Relaxed structures from a DFT study of N on O's site in Si2N2O (Cmc21)

They can include metastable forms, forms that only their symmetry keeps from distorting, and reference structures, such as a clean host or a free molecule. Many lattices were held, and may come from another functional. Learned potentials proposed many of the starting structures, and made any amorphous part.

A supercell with the defect (33 N, 15 O and 32 Si atoms, charge -1), relaxed in r2SCAN:
80
Lattice="8.8847 5.501 0 4.4423 -8.2515 4.8559 4.4423 2.7505 -9.7118" pbc="T T T"
Si 7.34 -0.817 -7.283
Si 5.956 1.874 -7.261
Si 11.748 1.934 -7.281
Si 10.433 4.685 -7.283
O 8.873 4.287 -7.063
N 4.438 1.427 -6.925
N 7.068 0.705 -6.547
N 10.82 0.684 -6.531
N 6.387 3.426 -6.531
N 11.38 3.445 -6.53
N 15.276 3.445 -6.534
N 10.698 6.207 -6.545
Si 6.02 -1.914 -4.86
Si 11.755 -1.933 -4.856
Si 7.341 0.834 -4.868
Si 10.467 0.83 -4.851
Si 6 3.557 -4.875
Si 11.76 3.593 -4.86
Si 10.423 6.332 -4.865
Si 16.19 0.816 -4.849
O 8.879 -4.34 -4.628
O 13.322 -1.605 -4.609
O 8.907 1.16 -4.553
O 13.332 3.911 -4.601
N 6.383 -3.426 -4.107
N 11.371 -3.432 -4.101
N 6.959 -0.68 -4.107
N 10.837 -0.683 -4.102
N 15.804 -0.676 -4.099
N 6.406 2.064 -4.1
N 11.4 2.073 -4.108
N 10.818 4.821 -4.104
Si 6.021 -3.585 -2.431
Si 11.747 -3.602 -2.426
Si 16.248 -0.875 -2.406
Si 7.321 -0.825 -2.433
Si 10.471 -0.829 -2.427
Si 6.015 1.921 -2.436
Si 11.757 1.933 -2.43
Si 10.448 4.678 -2.429
O 8.896 -1.152 -2.178
O 4.44 1.583 -2.199
O 13.326 1.614 -2.181
O 8.874 4.346 -2.188
N 6.92 -4.824 -1.679
N 6.396 -2.066 -1.681
N 11.399 -2.071 -1.674
N 1.938 0.684 -1.672
N 6.942 0.682 -1.673
N 10.835 0.685 -1.676
N 6.375 3.43 -1.673
N 11.377 3.437 -1.674
Si 7.312 -4.693 -0.022
Si 2.87 -1.912 0.005
Si 6.026 -1.928 -0.006
Si 11.738 -1.933 0.008
Si 1.568 0.813 0.01
Si 7.311 0.835 0.001
Si 10.46 0.835 0
Si 6.016 3.585 0.008
O 4.453 -1.6 0.228
O 8.886 1.164 0.231
O 8.877 -4.358 0.268
O 13.298 -1.602 0.309
N 6.401 -3.432 0.749
N 6.911 -6.185 0.756
N 11.36 -3.441 0.754
N 1.961 -0.678 0.758
N 6.948 -0.681 0.754
N 10.805 -0.684 0.751
N 6.377 2.066 0.753
N 11.402 2.065 0.75
Si 7.307 -6.333 2.419
Si 6.026 -3.585 2.419
Si 11.74 -3.579 2.425
Si 10.454 -0.818 2.432
O 4.464 -3.961 2.656
O 8.879 -1.142 2.69
N 6.959 -4.818 3.179
N 11.375 -2.067 3.18

A supercell with the defect (33 N, 15 O and 32 Si atoms, charge -1), relaxed in HSE06:
80
Lattice="8.8847 5.501 0 4.4423 -8.2515 4.8559 4.4423 2.7505 -9.7118" pbc="T T T"
Si 7.338 -0.816 -7.283
Si 5.96 1.878 -7.26
Si 11.745 1.936 -7.28
Si 10.436 4.688 -7.282
O 8.872 4.306 -7.076
N 4.438 1.451 -6.932
N 7.057 0.701 -6.543
N 10.83 0.68 -6.526
N 6.401 3.423 -6.525
N 11.368 3.441 -6.525
N 15.288 3.441 -6.529
N 10.709 6.204 -6.54
Si 6.022 -1.916 -4.859
Si 11.753 -1.935 -4.855
Si 7.337 0.831 -4.866
Si 6.002 3.555 -4.874
Si 11.757 3.591 -4.859
Si 10.426 6.33 -4.863
Si 10.468 0.827 -4.849
Si 16.188 0.814 -4.847
O 8.879 -4.36 -4.64
O 13.323 -1.626 -4.619
O 8.907 1.14 -4.562
O 13.332 3.892 -4.613
N 6.395 -3.423 -4.103
N 11.358 -3.428 -4.095
N 6.945 -0.676 -4.102
N 10.849 -0.679 -4.097
N 15.791 -0.672 -4.094
N 6.416 2.068 -4.096
N 11.386 2.077 -4.103
N 10.831 4.825 -4.099
Si 6.022 -3.582 -2.43
Si 11.745 -3.598 -2.425
Si 16.244 -0.87 -2.404
Si 7.319 -0.823 -2.432
Si 10.473 -0.827 -2.426
Si 6.017 1.924 -2.435
Si 11.754 1.936 -2.429
Si 10.45 4.681 -2.428
O 8.895 -1.134 -2.191
O 4.441 1.601 -2.21
O 13.325 1.634 -2.194
O 8.874 4.364 -2.2
N 6.906 -4.827 -1.673
N 6.407 -2.069 -1.676
N 11.388 -2.074 -1.669
N 1.951 0.68 -1.667
N 6.931 0.679 -1.669
N 10.847 0.681 -1.671
N 6.388 3.426 -1.668
N 11.364 3.434 -1.669
Si 7.311 -4.694 -0.021
Si 2.868 -1.915 0.007
Si 6.027 -1.93 -0.005
Si 11.736 -1.936 0.01
Si 1.57 0.81 0.011
Si 7.309 0.832 0.002
Si 10.462 0.832 0.001
Si 6.019 3.582 0.009
O 4.453 -1.62 0.218
O 8.886 1.144 0.221
O 8.878 -4.373 0.259
O 13.299 -1.622 0.301
N 6.901 -6.181 0.761
N 6.414 -3.429 0.754
N 11.348 -3.438 0.759
N 1.974 -0.674 0.763
N 6.935 -0.678 0.759
N 10.817 -0.681 0.756
N 6.39 2.069 0.758
N 11.389 2.068 0.755
Si 7.305 -6.331 2.421
Si 6.029 -3.584 2.419
Si 11.738 -3.577 2.426
Si 10.456 -0.817 2.433
O 4.465 -3.945 2.643
O 8.878 -1.124 2.677
N 6.948 -4.821 3.184
N 11.363 -2.07 3.185

A supercell with the defect (33 N, 15 O and 32 Si atoms, charge -1), relaxed in PBEsol:
80
Lattice="8.8847 5.501 0 4.4423 -8.2515 4.8559 4.4423 2.7505 -9.7118" pbc="T T T"
Si 7.345 -0.821 -7.287
Si 5.947 1.866 -7.261
Si 11.753 1.928 -7.284
Si 10.429 4.681 -7.285
O 8.875 4.249 -7.041
N 4.439 1.385 -6.888
N 7.091 0.713 -6.559
N 10.676 6.215 -6.556
N 10.801 0.686 -6.541
N 6.367 3.428 -6.543
N 11.399 3.45 -6.54
N 15.258 3.45 -6.544
Si 6.015 -1.907 -4.863
Si 11.762 -1.926 -4.86
Si 7.346 0.84 -4.872
Si 10.462 0.835 -4.855
Si 16.197 0.822 -4.851
Si 5.994 3.561 -4.879
Si 11.765 3.599 -4.863
Si 10.417 6.338 -4.869
O 8.88 -4.298 -4.606
O 13.324 -1.564 -4.586
O 13.332 3.948 -4.577
O 8.907 1.195 -4.53
N 6.364 -3.429 -4.118
N 11.393 -3.435 -4.11
N 6.977 -0.682 -4.118
N 10.819 -0.686 -4.112
N 15.83 -0.68 -4.106
N 6.391 2.062 -4.109
N 11.418 2.07 -4.118
N 10.801 4.819 -4.114
Si 6.015 -3.591 -2.435
Si 11.754 -3.607 -2.429
Si 16.257 -0.882 -2.406
Si 7.325 -0.83 -2.437
Si 10.466 -0.836 -2.431
Si 6.01 1.916 -2.439
Si 11.761 1.928 -2.433
Si 10.443 4.673 -2.432
O 8.895 -1.189 -2.159
O 4.44 1.545 -2.181
O 13.325 1.576 -2.16
O 8.873 4.309 -2.17
N 6.94 -4.823 -1.691
N 6.377 -2.063 -1.691
N 11.418 -2.069 -1.684
N 1.92 0.687 -1.68
N 6.959 0.685 -1.682
N 10.817 0.687 -1.685
N 6.357 3.433 -1.681
N 11.393 3.44 -1.683
Si 7.317 -4.688 -0.027
Si 2.873 -1.906 0.003
Si 6.02 -1.922 -0.01
Si 11.742 -1.928 0.005
Si 1.563 0.819 0.008
Si 7.316 0.841 -0.002
Si 10.455 0.841 -0.003
Si 6.013 3.592 0.006
O 4.452 -1.562 0.249
O 8.877 -4.325 0.291
O 13.298 -1.569 0.333
O 8.886 1.201 0.252
N 6.925 -6.187 0.748
N 6.383 -3.436 0.739
N 11.375 -3.445 0.744
N 6.966 -0.684 0.745
N 10.787 -0.687 0.741
N 6.358 2.063 0.744
N 11.419 2.062 0.741
N 1.936 -0.683 0.751
Si 7.311 -6.339 2.416
Si 6.021 -3.592 2.415
Si 11.744 -3.584 2.421
Si 10.45 -0.823 2.429
O 4.464 -3.999 2.675
O 8.879 -1.179 2.71
N 6.978 -4.814 3.17
N 11.393 -2.063 3.172

A supercell with the defect (33 N, 15 O and 32 Si atoms, charge -1), relaxed in RPBE:
80
Lattice="8.8847 5.501 0 4.4423 -8.2515 4.8559 4.4423 2.7505 -9.7118" pbc="T T T"
Si 7.35 -0.829 -7.287
Si 5.936 1.855 -7.262
Si 11.76 1.919 -7.285
Si 10.423 4.673 -7.285
O 8.875 4.202 -7.02
N 4.438 1.334 -6.877
N 7.111 0.718 -6.568
N 6.339 3.433 -6.553
N 15.234 3.454 -6.552
N 10.655 6.22 -6.566
N 10.778 0.691 -6.549
N 11.425 3.454 -6.549
Si 6.009 -1.899 -4.864
Si 11.768 -1.917 -4.861
Si 7.352 0.849 -4.874
Si 10.456 0.845 -4.856
Si 16.204 0.831 -4.852
Si 5.989 3.57 -4.88
Si 11.772 3.608 -4.864
Si 10.411 6.348 -4.872
O 8.881 -4.247 -4.586
O 13.324 -1.508 -4.571
O 13.333 3.997 -4.558
O 8.907 1.248 -4.518
N 11.422 -3.441 -4.119
N 7.003 -0.687 -4.126
N 10.79 -0.691 -4.121
N 15.858 -0.686 -4.116
N 6.366 2.057 -4.117
N 11.444 2.066 -4.126
N 15.223 2.066 -4.127
N 10.775 4.815 -4.123
Si 6.01 -3.602 -2.436
Si 11.76 -3.617 -2.43
Si 16.269 -0.893 -2.407
Si 7.331 -0.84 -2.437
Si 10.458 -0.845 -2.432
Si 6.003 1.906 -2.44
Si 11.768 1.918 -2.434
Si 10.437 4.664 -2.434
O 4.439 1.494 -2.165
O 8.874 4.256 -2.154
O 8.894 -1.241 -2.141
O 13.325 1.521 -2.143
N 6.969 -4.818 -1.7
N 6.35 -2.059 -1.7
N 11.441 -2.065 -1.693
N 1.894 0.69 -1.688
N 6.984 0.689 -1.69
N 10.791 0.692 -1.694
N 6.33 3.437 -1.69
N 11.421 3.445 -1.692
Si 7.323 -4.678 -0.028
Si 2.879 -1.896 0.002
Si 6.013 -1.912 -0.011
Si 11.748 -1.918 0.003
Si 1.557 0.828 0.008
Si 7.322 0.85 -0.002
Si 10.449 0.85 -0.004
Si 6.007 3.601 0.005
O 8.877 -4.276 0.306
O 4.452 -1.508 0.266
O 13.298 -1.517 0.344
O 8.885 1.253 0.268
N 6.949 -6.191 0.739
N 6.356 -3.439 0.73
N 11.402 -3.449 0.735
N 1.908 -0.688 0.742
N 6.992 -0.688 0.736
N 10.761 -0.691 0.733
N 6.331 2.059 0.735
N 11.445 2.058 0.732
Si 7.316 -6.348 2.416
Si 6.014 -3.6 2.414
Si 11.75 -3.594 2.42
Si 10.445 -0.832 2.428
O 4.463 -4.045 2.693
O 8.881 -1.23 2.727
N 7.003 -4.81 3.161
N 11.421 -2.059 3.163
